Relaxed point defects in Sc3Ag2Zn2 (Immm)

Each is one defect in a periodic cell, named by the atoms that it adds and removes. Nearby atoms may have rearranged, and its site needn't be the most stable one. Unless it was free, the lattice is the bulk crystal's, which may come from another functional.

One Zn vacancy (Ag14Sc21Zn13, net moment 2.2 μB), relaxed in r2SCAN:
48
Lattice="3.2356 8.9946 0 4.8534 -2.2486 9.1892 0 0 -18.3785" pbc="T T T"
Sc 0 0 -18.356
Zn 1.457 2.267 -17.172
Ag 1.588 0.011 -15.74
Ag 1.618 4.497 -15.721
Sc 3.259 6.786 -14.717
Sc 1.618 4.497 -12.752
Sc 4.881 4.539 -12.733
Sc 1.618 -0.006 -12.623
Ag 3.281 2.244 -11.849
Ag 3.234 6.769 -11.742
Zn 3.445 0.017 -10.388
Zn 3.214 4.49 -10.392
Sc 1.669 2.24 -9.252
Sc 4.865 2.34 -9.159
Sc 4.891 6.678 -9.186
Zn 0 0 -8.294
Zn 3.286 0.002 -7.993
Zn 3.099 4.473 -7.994
Zn 6.632 4.479 -7.983
Ag 3.173 6.764 -6.688
Ag 6.501 6.735 -6.551
Ag 3.233 2.234 -6.544
Sc 1.6 -0.052 -5.72
Sc 4.858 4.529 -5.691
Sc 1.618 4.497 -5.59
Sc 4.83 -0.04 -5.528
Sc 3.245 6.77 -3.697
Sc 3.208 2.207 -3.544
Sc 6.471 6.752 -3.433
Ag 4.808 4.502 -2.66
Ag 1.583 -0.012 -2.626
Ag 4.855 -0.023 -2.553
Ag 1.618 4.497 -2.639
Zn 1.493 2.265 -1.218
Zn 4.875 2.256 -1.202
Zn 4.644 6.729 -1.198
Sc 6.42 4.506 -0.063
Sc 3.198 0.068 0.004
Sc 3.224 4.406 0.03
Zn 4.99 2.273 1.196
Zn 4.803 6.743 1.196
Ag 4.916 -0.018 2.502
Ag 4.856 4.512 2.645
Sc 3.231 2.217 3.498
Sc 6.489 6.798 3.47
Sc 4.844 -0.025 5.492
Ag 6.506 6.758 6.564
Zn 6.596 4.481 7.971
